Relaxed structures: SrCaPBr

In SrCaPBr, every Br atom was replaced by Cl or I. Each began in the structure of SrCaPBr, and the atoms and the lattice relaxed within its symmetry.

SrCaPCl (Pmmm), held on the lattice of SrCaPBr, relaxed in PBEsol (VASP):
{"group": "Pmmm", "cell": {"a": 4.333, "b": 4.338, "c": 5.856}, "sites": [["Ca", "1g", 0, 0.5, 0.5], ["Cl", "1d", 0.5, 0, 0.5], ["P", "1e", 0, 0.5, 0], ["Sr", "1b", 0.5, 0, 0]]}
